Relaxed surfaces of TaHfB3 (Cmcm)

Miller indices refer to the conventional cell with roughly a = 3.4 Å, b = 20.1 Å, c = 3.1 Å. A slab's termination, or an adsorbate's site, needn't be the most stable one. Unless it was free, the lattice is the bulk crystal's, which may come from another functional.

A (131) slab (30 B, 10 Hf and 10 Ta atoms), relaxed in r2SCAN+rVV10:
50
Lattice="4.5995 0 0 0.8985 10.4883 0 0 0 24.8552" pbc="T T F"
B 3.257 1.621 7.557
Hf 0.904 2.327 7.686
B 3.087 9.176 7.809
B 1.989 6.315 7.988
B 2.126 0.363 8.128
B 1.931 7.986 8.238
Ta 5.346 10.018 8.153
Hf 3.199 4.271 8.316
Ta 4.241 7.207 8.343
B 0.899 5.12 8.584
B 1.057 0.92 9.693
Hf 3.356 1.715 9.941
B 0.895 8.46 9.906
B 4.409 5.547 10.056
Ta 3.172 9.308 10.217
Ta 2.101 6.417 10.38
Hf 1.048 3.513 10.499
B 0.874 10.154 10.481
B 4.403 7.252 10.651
B 3.34 4.301 10.782
B 3.507 0.152 11.882
Hf 1.204 0.956 12.13
B 3.337 7.712 12.06
B 2.268 4.797 12.199
Ta 1.032 8.548 12.336
Ta 4.574 5.657 12.519
Hf 3.503 2.761 12.725
B 3.337 9.408 12.656
B 2.268 6.493 12.795
B 1.2 3.565 12.974
B 2.265 9.904 14.074
B 1.202 6.953 14.205
Hf 3.659 0.204 14.356
B 4.731 4.051 14.374
Ta 3.504 7.788 14.475
Ta 2.433 4.897 14.639
B 1.196 8.658 14.8
Hf 1.351 2.002 14.914
B 4.71 5.745 14.949
B 3.649 2.797 15.163
B 4.707 9.085 16.271
Ta 1.364 6.998 16.512
Hf 2.406 9.934 16.539
B 3.674 6.219 16.618
B 2.581 3.354 16.727
Ta 4.859 4.187 16.703
B 3.616 7.89 16.867
B 2.518 5.029 17.046
Hf 3.803 1.39 17.169
B 1.45 2.096 17.298

A (010) slab (12 B, 4 Hf and 4 Ta atoms), relaxed in r2SCAN+rVV10:
20
Lattice="3.1316 0 0 0 3.3688 0 0 0 32.8846" pbc="T T F"
Hf 2.349 0 7.501
B 0.783 1.684 8.36
B 2.349 1.684 9.235
Ta 0.783 0 10.152
B 2.349 1.684 11.047
B 0.783 1.684 11.919
Ta 2.349 0 12.802
B 0.783 1.684 13.711
B 2.349 1.684 14.624
Hf 0.783 0 15.472
Hf 2.349 1.684 17.413
B 0.783 0 18.26
B 2.349 0 19.173
Ta 0.783 1.684 20.082
B 2.349 0 20.966
B 0.783 0 21.837
Ta 2.349 1.684 22.732
B 0.783 0 23.649
B 2.349 0 24.525
Hf 0.783 1.684 25.384

A (151) slab (36 B, 12 Hf and 12 Ta atoms), relaxed in r2SCAN+rVV10:
60
Lattice="4.5995 0 0 -1.5689 11.4476 0 0 0 26.1661" pbc="T T F"
Hf 0.733 4.406 7.572
B -0.487 6.385 7.622
B 3.037 5.142 8.036
B 0.616 9.198 7.969
Ta 1.774 7.172 8.15
B -0.529 7.962 8.209
B 3.261 0.598 8.274
Hf 0.894 1.36 8.508
Ta 2.86 9.952 8.469
B 0.552 10.764 8.615
Hf 3.208 3.104 9.41
B 1.962 5.217 9.498
B 0.884 3.853 9.915
B 3.033 8.101 9.907
Ta -0.36 6.013 9.99
B -0.516 11.038 10.224
B 1.941 6.776 10.416
Ta 0.701 8.87 10.371
Hf 3.348 0.304 10.625
B 3.001 9.653 10.78
B -0.196 4.053 11.409
Hf 1.042 1.966 11.498
B 3.337 2.685 11.919
Ta 2.105 4.842 11.897
B 0.872 6.955 11.875
B 1.939 9.863 12.248
Ta 3.161 7.711 12.313
B -0.199 5.604 12.359
Hf -0.361 10.598 12.632
B 0.871 8.499 12.779
B 2.267 2.907 13.387
Hf 3.499 0.808 13.534
B 3.337 5.802 13.807
B 1.199 1.543 13.918
Ta -0.024 3.696 13.853
B -0.199 8.722 14.247
B 2.266 4.452 14.292
Ta 1.033 6.564 14.27
Hf 2.096 9.441 14.668
B 3.334 7.353 14.757
B 0.137 1.754 15.386
Hf -0.21 11.102 15.541
B 1.197 4.63 15.75
Ta 2.437 2.536 15.795
B 3.654 0.368 15.943
Ta 3.498 5.393 16.176
B 0.105 3.305 16.259
B 2.254 7.553 16.251
B 1.176 6.189 16.668
Hf -0.07 8.303 16.756
B 2.586 0.642 17.551
Ta 0.278 1.454 17.697
Hf 2.244 10.046 17.658
B -0.123 10.808 17.892
B 3.667 3.445 17.957
Ta 1.364 4.234 18.016
B 0.101 6.265 18.13
B 2.522 2.208 18.197
B 3.625 5.021 18.544
Hf 2.405 7 18.594

A (170) slab (30 B, 10 Hf and 10 Ta atoms), relaxed in r2SCAN+rVV10:
50
Lattice="3.1316 0 0 0 15.4009 0 0 0 24.5907" pbc="T T F"
B 2.349 7.954 7.496
Hf 2.349 5.412 7.616
B 0.783 12.103 7.745
B 2.349 0.769 7.846
B 0.783 7.303 7.79
Hf 0.783 2.605 8.034
Ta 0.783 9.703 8.011
B 2.349 11.459 8.075
Ta 2.349 13.808 8.242
B 0.783 0.199 8.274
B 2.349 10.28 9.709
B 2.349 3.344 9.819
Hf 2.349 7.809 9.892
B 0.783 14.517 9.876
Ta 2.349 0.924 10.241
Hf 0.783 5.21 10.198
Ta 0.783 12.114 10.168
B 0.783 9.652 10.356
B 0.783 2.773 10.506
B 2.349 13.928 10.551
B 0.783 1.651 11.95
B 2.349 12.778 11.94
B 2.349 5.95 11.975
Hf 2.349 10.347 12.145
Ta 2.349 3.48 12.277
Ta 0.783 14.647 12.314
Hf 0.783 7.781 12.446
B 2.349 1.075 12.641
B 0.783 12.177 12.616
B 0.783 5.349 12.651
B 0.783 4.199 14.039
B 2.349 15.354 14.085
B 2.349 8.475 14.235
Ta 0.783 1.803 14.35
Ta 2.349 6.013 14.423
Hf 2.349 12.917 14.393
B 2.349 3.61 14.714
Hf 0.783 10.319 14.699
B 0.783 14.783 14.772
B 0.783 7.848 14.882
B 2.349 2.527 16.316
Ta 0.783 4.319 16.349
B 0.783 6.668 16.516
Hf 2.349 0.121 16.557
Ta 2.349 8.424 16.579
B 0.783 1.957 16.745
B 2.349 6.024 16.846
B 2.349 10.824 16.801
Hf 0.783 12.715 16.974
B 0.783 10.173 17.094

A (171) slab (36 B, 12 Hf and 12 Ta atoms), relaxed in r2SCAN+rVV10:
60
Lattice="4.5995 0 0 0.5633 12.7519 0 0 0 26.2589" pbc="T T F"
Hf 4.067 12.069 7.603
B 2.305 1.275 7.848
B 1.762 12.74 8.035
Ta 4.558 1.971 8.504
B 2.258 2.742 8.688
B 3.406 3.992 8.651
Hf 1.942 10.611 9.196
Ta 1.054 4.665 9.26
B 4.5 6.744 9.378
B 3.349 5.437 9.526
B 0.718 12.628 9.563
Hf 2.131 7.467 9.698
B 4.228 11.28 9.82
Ta 2.424 0.576 10.15
B 1.228 2.634 10.393
B 0.139 1.26 10.703
Hf 4.428 9.042 10.836
Ta 3.496 3.311 10.976
B 2.284 5.467 11.176
B 3.17 11.149 11.24
B 1.205 4.02 11.509
B 2.107 9.706 11.476
Hf 4.578 6.102 11.653
Ta 0.875 11.85 11.837
B 3.672 1.196 12.152
B 3.161 12.536 12.412
Ta 1.369 1.879 12.733
Hf 2.273 7.598 12.746
B 1.032 9.685 12.941
B 4.739 4.008 13.008
B 3.674 2.58 13.318
B 4.567 8.258 13.251
Hf 2.434 4.667 13.513
Ta 3.338 10.386 13.525
B 2.109 12.482 13.847
B 1.035 11.07 14.107
Ta 3.832 0.416 14.422
Hf 4.728 6.163 14.606
B 3.502 8.245 14.749
B 2.6 2.559 14.783
B 1.537 1.116 15.019
B 2.423 6.798 15.083
Ta 1.211 8.954 15.283
Hf 0.278 3.223 15.423
B 4.568 11.005 15.556
B 3.478 9.631 15.866
Ta 2.283 11.69 16.109
B 0.479 0.985 16.439
Hf 2.575 4.798 16.561
B 1.358 6.828 16.733
B 4.552 12.389 16.696
B 4.806 5.521 16.881
Ta 3.653 7.6 16.999
Hf 2.765 1.654 17.063
B 1.3 8.273 17.608
B 2.448 9.524 17.571
Ta 4.748 10.294 17.755
B 3.508 12.277 18.224
B 2.402 10.991 18.411
Hf 0.64 0.196 18.655

A (0 12 1) slab (48 B, 16 Hf and 16 Ta atoms), relaxed in r2SCAN+rVV10:
80
Lattice="3.3688 0 0 1.6844 21.2418 0 0 0 31.5502" pbc="T T F"
Hf 3.369 6.647 7.662
B 1.684 8.251 7.859
Hf 3.369 3.79 9.1
B 1.684 5.546 9.149
B 1.684 7.276 9.281
Ta 3.369 8.978 9.354
Hf 3.369 1.089 10.469
B 1.684 2.846 10.559
B 1.684 4.59 10.643
Ta 3.369 6.365 10.768
B 1.684 8.13 10.835
B 1.684 9.891 10.828
B 1.684 0.142 11.942
Hf 1.684 19.628 11.862
B 1.684 1.892 12.026
Ta 3.369 3.662 12.159
B 1.684 5.438 12.267
B 1.684 7.197 12.334
Ta 3.369 9 12.334
B 1.684 10.667 12.32
Hf 1.684 16.941 13.237
B 3.369 18.682 13.337
B 3.369 20.432 13.413
Ta 3.369 0.96 13.528
Hf 3.369 11.746 13.574
B 1.684 2.738 13.658
B 1.684 4.498 13.736
Ta 3.369 6.271 13.839
B 1.684 8.07 13.912
B 1.684 9.9 13.919
Hf 1.684 14.236 14.62
B 3.369 15.991 14.741
B 3.369 17.735 14.809
Ta 1.684 19.501 14.923
B 1.684 0.026 15.042
B 1.684 1.772 15.113
Ta 3.369 3.536 15.237
B 1.684 5.343 15.358
Hf 3.369 8.955 15.433
B 1.684 7.144 15.455
Hf 1.684 11.382 16.117
B 3.369 13.193 16.095
B 3.369 14.995 16.192
Ta 1.684 16.801 16.313
B 3.369 18.565 16.437
B 3.369 20.311 16.509
Ta 3.369 0.836 16.628
B 1.684 2.602 16.741
B 1.684 4.346 16.809
Hf 3.369 6.101 16.93
B 3.369 10.437 17.631
B 3.369 12.267 17.638
Ta 1.684 14.066 17.712
B 3.369 15.839 17.814
B 3.369 17.599 17.893
Hf 1.684 8.591 17.976
Ta 1.684 19.377 18.022
B 3.369 21.147 18.138
B 1.684 1.655 18.213
Hf 3.369 3.396 18.313
B 3.369 9.671 19.23
Ta 1.684 11.337 19.216
B 3.369 13.14 19.216
B 3.369 14.899 19.283
Ta 1.684 16.675 19.391
B 3.369 18.445 19.524
B 3.369 20.195 19.609
Hf 3.369 0.709 19.688
B 3.369 10.446 20.722
B 3.369 12.207 20.715
Ta 1.684 13.972 20.783
B 3.369 15.747 20.908
B 3.369 17.491 20.991
Hf 1.684 19.249 21.081
Ta 1.684 11.359 22.196
B 3.369 13.061 22.27
B 3.369 14.792 22.401
Hf 1.684 16.547 22.451
B 3.369 12.086 23.691
Hf 1.684 13.69 23.888

A (111) slab (30 B, 10 Hf and 10 Ta atoms), relaxed in r2SCAN+rVV10:
50
Lattice="4.5995 0 0 -1.2337 9.9741 0 0 0 25.7655" pbc="T T F"
B -0.464 7.638 7.607
Ta 1.784 8.455 7.843
B -0.467 9.304 7.819
Hf 3.01 3.657 8.137
B 0.757 2.947 8.182
Hf 0.731 5.679 8.372
B 3.034 6.547 8.421
B 4.228 0.18 8.797
Ta 1.942 0.967 9.102
B 4.235 1.894 9.087
B 1.941 7.284 9.806
Ta -0.362 8.186 9.955
B 1.96 9.067 10.021
B 3.188 2.681 10.388
Hf 0.885 3.526 10.489
Hf 3.18 5.398 10.658
B 0.868 6.217 10.785
B 0.862 9.829 11.232
Ta 4.397 0.737 11.32
B 2.101 1.638 11.427
B -0.203 7.017 12.07
Ta 2.094 7.927 12.173
B -0.196 8.805 12.279
B 1.043 2.41 12.682
Hf 3.334 3.251 12.778
Hf 1.038 5.141 12.987
B 3.329 5.982 13.083
B 3.334 9.561 13.487
Ta 2.277 0.464 13.593
B -0.025 1.375 13.696
B 2.27 6.753 14.339
Ta -0.025 7.655 14.445
B 2.275 8.536 14.534
B 3.503 2.175 14.981
Hf 1.191 2.994 15.107
Hf 3.487 4.866 15.276
B 1.183 5.711 15.378
B 1.178 9.299 15.745
Ta 0.134 0.206 15.81
B 2.43 1.108 15.96
B 0.136 6.498 16.679
Ta 2.43 7.425 16.663
B 0.144 8.212 16.968
B 1.337 1.845 17.344
Hf 3.641 2.712 17.393
Hf 1.362 4.735 17.628
B 3.614 5.445 17.584
B -0.995 9.062 17.947
Ta 1.354 9.911 17.922
B 0.236 0.754 18.158

A (2 10 1) slab (54 B, 18 Hf and 18 Ta atoms), relaxed in r2SCAN+rVV10:
90
Lattice="7.1117 0 0 3.1222 12.3766 0 0 0 25.0639" pbc="T T F"
Hf 5.167 2.316 7.447
B 7.227 1.111 7.601
B 5.934 0.03 7.746
B 6.207 10.131 7.892
Ta 4.036 11.314 7.927
Hf 2.837 4.604 7.992
B 4.911 9.044 7.964
B 7.852 5.74 8.084
B 2.046 6.811 8.068
Ta 7.004 7.975 8.152
Hf 2.308 1.577 8.493
B 4.478 0.409 8.625
B 6.208 11.644 8.711
B 9.179 8.255 8.939
B 3.44 9.342 8.875
B 6.368 5.93 8.97
Ta 8.409 10.488 8.964
Hf 7.253 3.637 9.106
B 5.022 4.809 9.092
Ta 4.242 7.088 9.144
Hf 6.655 0.742 9.92
B 4.836 11.978 9.988
B 3.467 10.785 10.088
B 7.811 8.488 10.225
Ta 5.626 9.639 10.195
Hf 4.469 2.745 10.319
B 2.28 3.877 10.259
B 3.668 5.031 10.266
Ta 8.605 6.223 10.318
B 6.434 7.34 10.265
Hf 7.011 12.228 11.044
B 9.178 11.108 11.197
Ta 2.86 8.77 11.306
B 7.802 9.936 11.268
B 8.006 4.151 11.421
Ta 5.83 5.311 11.404
B 3.655 6.47 11.384
B 5.033 7.615 11.364
B 6.639 2.977 11.463
Hf 1.718 1.852 11.555
Hf 4.254 11.352 12.295
B 6.423 10.242 12.426
B 8.013 5.571 12.543
B 2.29 6.736 12.521
Ta 7.222 7.879 12.495
B 5.048 9.053 12.471
B 3.88 2.065 12.638
B 5.256 3.255 12.593
Ta 3.081 4.428 12.569
Hf 6.049 0.955 12.769
Hf 8.585 10.455 13.508
B 2.297 8.157 13.642
B 3.664 9.331 13.601
B 5.27 4.692 13.699
B 6.649 5.837 13.68
Ta 4.473 6.996 13.659
B 2.501 2.372 13.796
Ta 7.444 3.537 13.758
B 1.125 1.2 13.866
Hf 3.292 0.079 14.02
Ta 1.698 6.085 14.746
Hf 5.834 9.563 14.745
B 2.492 3.819 14.839
B 3.869 4.968 14.799
B 6.635 7.276 14.797
B 8.023 8.43 14.805
Ta 4.677 2.668 14.869
B 6.836 1.522 14.975
B 5.467 0.329 15.076
Hf 3.649 11.566 15.144
Ta 6.061 5.219 15.92
B 5.282 7.498 15.972
Hf 3.05 8.67 15.958
Ta 1.894 1.819 16.1
B 1.124 4.052 16.125
B 3.936 6.378 16.094
B 6.863 2.965 16.189
B 4.095 0.663 16.353
B 5.825 11.898 16.439
Hf 7.995 10.73 16.571
Ta 3.299 4.333 16.912
B 8.257 5.497 16.996
B 2.451 6.567 16.98
Ta 6.268 0.994 17.137
B 5.392 3.264 17.099
Hf 7.466 7.704 17.072
B 4.097 2.177 17.172
B 4.369 12.277 17.318
B 3.077 11.196 17.463
Hf 5.136 9.992 17.617

A (0 16 1) slab (54 B, 18 Hf and 18 Ta atoms), relaxed in r2SCAN+rVV10 with the first 52 atoms held:
90
Lattice="3.3688 0 0 1.6844 26.9407 0 0 0 29.9037" pbc="T T F"
B 1.684 3.484 11.948
Hf 1.684 20.385 12.107
B 1.684 5.267 12.197
B 3.369 22.152 12.317
Ta 3.369 7.043 12.43
B 3.369 23.944 12.591
B 1.684 8.835 12.706
Ta 1.684 25.737 12.867
B 1.684 10.627 12.979
B 1.684 0.572 13.099
Hf 3.369 12.395 13.19
B 1.684 2.355 13.349
Hf 1.684 17.473 13.258
B 3.369 19.24 13.469
Ta 3.369 4.13 13.582
B 3.369 21.032 13.743
B 1.684 5.923 13.857
Ta 1.684 22.825 14.019
B 1.684 7.715 14.131
Hf 3.369 9.482 14.342
B 3.369 24.601 14.251
Hf 1.684 14.561 14.41
B 3.369 26.383 14.501
B 3.369 16.328 14.621
Ta 3.369 1.218 14.733
B 3.369 18.12 14.895
B 1.684 3.011 15.009
Ta 1.684 19.913 15.17
B 1.684 4.803 15.283
B 3.369 21.689 15.403
Hf 3.369 6.57 15.493
Hf 1.684 11.649 15.562
B 3.369 23.471 15.652
B 3.369 13.416 15.772
Ta 1.684 25.247 15.885
B 3.369 15.208 16.046
B 1.684 0.099 16.161
Ta 1.684 17.001 16.322
B 1.684 1.891 16.435
Hf 3.369 3.658 16.645
B 3.369 18.777 16.555
Hf 1.684 8.737 16.714
B 3.369 20.559 16.804
B 3.369 10.504 16.924
Ta 1.684 22.335 17.037
B 3.369 12.296 17.198
B 3.369 24.128 17.312
Ta 1.684 14.089 17.474
B 3.369 25.92 17.586
B 3.369 15.864 17.706
Hf 3.369 0.746 17.797
B 3.369 17.647 17.956
Hf 3.369 5.087 7.561
B 1.684 6.791 7.806
B 1.684 8.356 8.25
Hf 3.369 2.144 8.67
B 1.684 3.912 8.904
B 1.684 5.658 9.185
Ta 3.369 7.453 9.416
B 1.684 9.205 9.646
Hf 1.684 26.199 9.816
B 1.684 1.02 10.036
B 1.684 2.781 10.28
Ta 3.369 4.567 10.577
B 1.684 6.35 10.827
Hf 1.684 23.313 10.983
B 1.684 8.128 11.062
B 3.369 25.069 11.196
Ta 3.369 9.786 11.32
B 3.369 26.839 11.425
Ta 3.369 1.682 11.704
Ta 1.684 19.449 18.2
B 3.369 21.233 18.478
Ta 1.684 11.345 18.584
B 3.369 23.003 18.708
B 3.369 13.003 18.842
Hf 1.684 24.759 18.92
B 3.369 14.781 19.076
Ta 1.684 16.564 19.327
B 3.369 18.35 19.623
B 3.369 20.111 19.868
Hf 1.684 21.873 20.088
B 3.369 11.926 20.258
Ta 1.684 13.678 20.488
B 3.369 15.473 20.719
B 3.369 17.219 21
Hf 1.684 18.988 21.234
B 3.369 12.775 21.653
B 3.369 14.34 22.098
Hf 1.684 16.045 22.343

A (0 10 1) slab (42 B, 14 Hf and 14 Ta atoms), relaxed in r2SCAN+rVV10:
70
Lattice="3.3688 0 0 1.6844 18.5294 0 0 0 31.1955" pbc="T T F"
B 3.368 1.494 7.841
Hf 3.369 18.407 7.765
B 3.369 0.627 9.33
Ta 1.684 2.331 9.278
B 1.684 17.42 9.329
Hf 3.368 15.663 9.413
B 3.369 3.348 10.681
B 3.369 1.593 10.816
B 1.684 14.833 10.938
B 1.684 16.579 10.889
Ta 3.368 18.358 10.88
Hf 3.368 13.069 10.98
B 3.368 4.23 12.114
Ta 1.684 2.571 12.247
B 3.368 0.774 12.38
B 1.684 17.546 12.443
B 1.684 12.252 12.531
B 1.684 13.998 12.473
Ta 3.369 15.769 12.47
Hf 3.369 10.511 12.563
Hf 1.684 5.392 13.292
B 3.369 3.58 13.764
B 3.369 1.759 13.889
Ta 3.369 13.188 14.046
B 1.684 14.962 14.037
B 1.684 16.72 13.981
Ta 3.369 18.491 13.951
Hf 3.369 7.93 14.15
B 1.685 9.683 14.138
B 1.684 11.423 14.069
Hf 1.684 2.75 15.341
B 3.369 0.953 15.498
B 1.684 17.683 15.536
Ta 3.369 10.609 15.643
B 1.685 12.37 15.629
B 1.684 14.114 15.566
Ta 3.369 15.875 15.553
B 1.684 7.002 15.697
B 1.685 8.801 15.66
Hf 3.369 5.205 15.854
Hf 1.684 0.024 17.046
Ta 3.369 13.296 17.149
B 1.685 15.062 17.126
B 1.684 16.802 17.058
Ta 3.369 7.993 17.245
B 1.685 9.764 17.215
B 1.685 11.523 17.159
B 1.685 6.196 17.306
B 1.684 4.375 17.432
Hf 3.369 2.563 17.904
Hf 3.369 15.973 18.632
Ta 3.369 10.716 18.726
B 1.685 12.486 18.723
B 1.685 14.232 18.665
B 1.685 7.181 18.815
B 1.685 8.939 18.752
Ta 3.369 5.384 18.949
B 1.685 3.725 19.081
Hf 3.369 13.415 20.215
Ta 3.369 8.127 20.316
B 1.685 9.905 20.306
B 1.685 11.652 20.258
B 1.685 6.362 20.379
B 1.685 4.607 20.515
Hf 3.369 10.821 21.782
Ta 3.369 5.624 21.918
B 1.685 7.328 21.865
B 1.685 9.064 21.867
B 1.685 6.461 23.354
Hf 3.369 8.077 23.43

A (0 18 1) slab (60 B, 20 Hf and 20 Ta atoms), relaxed in r2SCAN+rVV10 with the first 56 atoms held:
100
Lattice="3.3688 0 0 1.6844 29.8751 0 0 0 29.276" pbc="T T F"
B 1.684 11.004 11.807
B 1.684 2.732 11.882
B 3.369 24.326 11.933
B 1.684 4.503 12.201
B 1.684 12.784 12.15
B 3.369 26.106 12.276
Hf 3.369 14.542 12.429
Ta 3.369 6.269 12.501
Ta 1.684 27.887 12.62
Hf 1.684 19.614 12.693
B 1.684 8.05 12.846
B 3.369 29.652 12.921
B 3.369 21.372 12.971
B 1.684 1.549 13.239
B 1.684 9.83 13.189
B 3.369 23.152 13.314
Ta 3.369 3.314 13.54
Hf 3.369 11.588 13.467
Hf 1.684 16.66 13.731
Ta 1.684 24.933 13.659
B 1.684 5.095 13.885
B 3.369 18.417 14.01
B 3.369 26.698 13.96
B 1.684 6.876 14.227
B 3.369 28.47 14.278
B 3.369 20.197 14.353
Hf 3.369 8.633 14.506
Ta 3.369 0.36 14.578
Ta 1.684 21.978 14.697
Hf 1.684 13.705 14.77
B 1.684 2.141 14.923
B 3.369 15.463 15.049
B 3.369 23.744 14.998
B 1.684 3.921 15.266
B 3.369 25.515 15.316
B 3.369 17.243 15.391
Hf 3.369 5.679 15.545
Ta 1.684 27.281 15.617
Ta 1.684 19.024 15.736
Hf 1.684 10.751 15.809
B 3.369 20.789 16.037
B 3.369 29.062 15.962
B 3.369 12.508 16.087
B 1.684 0.967 16.305
B 3.369 14.289 16.43
B 3.369 22.561 16.355
Hf 3.369 2.724 16.583
Ta 1.684 24.326 16.656
Hf 1.684 7.796 16.847
Ta 1.684 16.07 16.775
B 3.369 26.107 17
B 3.369 9.554 17.126
B 3.369 17.835 17.075
B 3.369 27.888 17.343
B 3.369 19.607 17.393
B 3.369 11.334 17.468
Hf 3.369 4.591 7.558
B 1.684 6.267 7.884
B 1.684 8.006 8.197
Hf 3.369 1.568 8.551
Ta 3.369 9.606 8.649
B 1.684 3.325 8.844
B 1.684 5.072 9.211
Ta 3.369 6.839 9.477
Hf 1.684 28.479 9.592
B 1.684 0.363 9.866
B 1.684 8.598 9.873
B 1.684 10.395 10.108
B 1.684 2.128 10.183
Ta 3.369 3.896 10.545
Ta 3.369 11.995 10.554
Hf 1.684 25.539 10.643
B 1.684 5.667 10.872
B 3.369 27.288 10.921
B 1.684 7.42 11.194
B 3.369 29.055 11.218
Ta 3.369 9.184 11.508
Ta 3.369 0.956 11.56
Hf 1.684 22.571 11.683
Hf 1.684 29.644 17.594
Ta 1.684 21.398 17.711
Ta 1.684 13.124 17.79
B 3.369 14.91 18.112
B 3.369 23.169 18.053
B 3.369 16.676 18.41
B 3.369 24.93 18.354
Hf 1.684 26.679 18.632
Ta 1.684 18.467 18.717
B 3.369 12.155 18.911
B 3.369 20.243 19.086
B 3.369 21.994 19.4
B 3.369 13.708 19.533
Hf 1.684 23.744 19.685
Ta 1.684 15.555 19.777
B 3.369 17.32 20.074
B 3.369 19.056 20.418
Hf 1.684 20.814 20.726
B 3.369 14.593 20.934
B 3.369 16.141 21.399
Hf 1.684 17.845 21.711

A (0 18 1) slab (60 B, 20 Hf and 20 Ta atoms), relaxed in r2SCAN+rVV10 with the first 62 atoms held:
100
Lattice="3.3688 0 0 1.6844 29.8751 0 0 0 30.3145" pbc="T T F"
B 1.684 11.004 11.807
B 1.684 2.732 11.882
B 3.369 24.326 11.933
B 1.684 4.503 12.201
B 1.684 12.784 12.15
B 3.369 26.106 12.276
Ta 3.369 6.269 12.501
Ta 1.684 27.887 12.62
Hf 1.684 19.614 12.693
B 1.684 8.05 12.846
B 3.369 29.652 12.921
B 3.369 21.372 12.971
B 1.684 1.549 13.239
B 1.684 9.83 13.189
B 3.369 23.152 13.314
Ta 3.369 3.314 13.54
Hf 3.369 11.588 13.467
Hf 1.684 16.66 13.731
Ta 1.684 24.933 13.659
B 1.684 5.095 13.885
B 3.369 18.417 14.01
B 3.369 26.698 13.96
B 1.684 6.876 14.227
B 3.369 28.47 14.278
B 3.369 20.197 14.353
Hf 3.369 8.633 14.506
Ta 3.369 0.36 14.578
Ta 1.684 21.978 14.697
Hf 1.684 13.705 14.77
B 1.684 2.141 14.923
B 3.369 15.463 15.049
B 3.369 23.744 14.998
B 1.684 3.921 15.266
B 3.369 25.515 15.316
B 3.369 17.243 15.391
Hf 3.369 5.679 15.545
Ta 1.684 27.281 15.617
Ta 1.684 19.024 15.736
Hf 1.684 10.751 15.809
B 3.369 20.789 16.037
B 3.369 29.062 15.962
B 3.369 12.508 16.087
B 1.684 0.967 16.305
B 3.369 14.289 16.43
B 3.369 22.561 16.355
Hf 3.369 2.724 16.583
Ta 1.684 24.326 16.656
Hf 1.684 7.796 16.847
Ta 1.684 16.07 16.775
B 3.369 26.107 17
B 3.369 9.554 17.126
B 3.369 17.835 17.075
B 3.369 27.888 17.343
B 3.369 19.607 17.393
B 3.369 11.334 17.468
Hf 1.684 29.645 17.622
Ta 1.684 21.372 17.694
Ta 1.684 13.115 17.813
B 3.369 23.153 18.039
B 3.369 14.881 18.114
B 3.369 16.652 18.432
B 3.369 24.933 18.382
Hf 3.369 4.595 7.556
B 1.684 6.274 7.883
B 1.684 8.014 8.196
Hf 3.369 1.568 8.55
Ta 3.369 9.624 8.653
B 1.684 3.327 8.841
B 1.684 5.075 9.209
Ta 3.369 6.843 9.474
Hf 1.684 28.482 9.591
B 1.684 0.364 9.865
B 1.684 8.612 9.872
B 1.684 10.426 10.107
B 1.684 2.129 10.182
Ta 3.369 3.899 10.542
Ta 3.369 12.059 10.622
Hf 1.684 25.537 10.643
B 1.684 5.671 10.871
B 3.369 27.29 10.921
B 1.684 7.429 11.192
B 3.369 29.056 11.218
Ta 3.369 9.19 11.504
Ta 3.369 0.956 11.56
Hf 1.684 22.577 11.68
Hf 1.684 26.684 18.636
Ta 1.684 18.444 18.74
B 3.369 12.144 18.911
B 3.369 20.223 19.082
B 3.369 21.981 19.39
B 3.369 13.685 19.518
Ta 1.684 15.511 19.744
Hf 1.684 23.73 19.67
B 3.369 17.311 20.1
B 3.369 19.054 20.418
Hf 1.684 20.803 20.712
B 3.369 14.426 21.101
B 3.369 16.155 21.401
Hf 1.684 17.874 21.749
Hf 1.684 14.902 22.62

A (0 14 1) slab (48 B, 16 Hf and 16 Ta atoms), relaxed in r2SCAN+rVV10 with the first 44 atoms held:
80
Lattice="3.3688 0 0 1.6844 24.0562 0 0 0 29.3626" pbc="T T F"
Ta 3.369 2.627 11.873
B 1.684 4.412 12.02
B 1.684 6.204 12.184
Ta 3.369 7.989 12.331
B 1.684 9.793 12.521
B 1.684 11.596 12.708
Hf 1.684 18.447 12.659
Hf 3.369 13.371 12.834
B 3.369 20.222 12.785
B 3.369 22.025 12.973
Ta 1.684 23.829 13.162
B 1.684 1.558 13.309
B 1.684 3.35 13.473
Ta 3.369 5.135 13.621
B 1.684 6.939 13.81
Hf 1.684 15.593 13.949
B 1.684 8.742 13.998
Hf 3.369 10.518 14.124
B 3.369 17.369 14.075
B 3.369 19.172 14.262
Ta 1.684 20.976 14.452
B 3.369 22.761 14.599
B 1.684 0.497 14.763
Ta 3.369 2.282 14.91
B 1.684 4.086 15.1
Hf 1.684 12.74 15.239
B 1.684 5.889 15.288
Hf 3.369 7.664 15.414
B 3.369 14.515 15.365
B 3.369 16.318 15.552
Ta 1.684 18.122 15.742
B 3.369 19.907 15.889
B 3.369 21.699 16.053
Ta 1.684 23.484 16.2
B 1.684 1.232 16.39
Hf 1.684 9.886 16.529
B 1.684 3.035 16.578
Hf 3.369 4.81 16.703
B 3.369 11.661 16.654
B 3.369 13.464 16.842
Ta 1.684 15.268 17.032
B 3.369 17.053 17.179
B 3.369 18.846 17.343
Ta 1.684 20.631 17.49
Hf 3.369 5.806 7.562
B 1.684 7.521 7.724
B 1.684 9.105 8.094
Hf 3.369 2.919 8.812
B 1.684 4.698 8.958
B 1.684 6.455 9.155
Ta 3.369 8.257 9.301
B 1.684 10.019 9.448
Hf 3.369 0.1 10.097
B 1.684 1.867 10.234
B 1.684 3.636 10.388
Ta 3.369 5.433 10.598
B 1.684 7.224 10.764
B 1.684 9.01 10.912
Ta 3.369 10.679 11.092
Hf 1.684 21.312 11.401
B 3.369 23.085 11.525
B 1.684 0.811 11.673
B 3.369 22.446 17.69
B 1.684 0.173 17.838
Hf 3.369 1.946 17.962
Ta 1.684 12.579 18.27
B 3.369 14.248 18.45
B 3.369 16.034 18.598
Ta 1.684 17.825 18.765
B 3.369 19.621 18.974
B 3.369 21.39 19.128
Hf 1.684 23.157 19.266
B 3.369 13.238 19.915
Ta 1.684 15 20.061
B 3.369 16.803 20.207
B 3.369 18.559 20.404
Hf 1.684 20.338 20.551
B 3.369 14.153 21.268
B 3.369 15.737 21.639
Hf 1.684 17.452 21.801
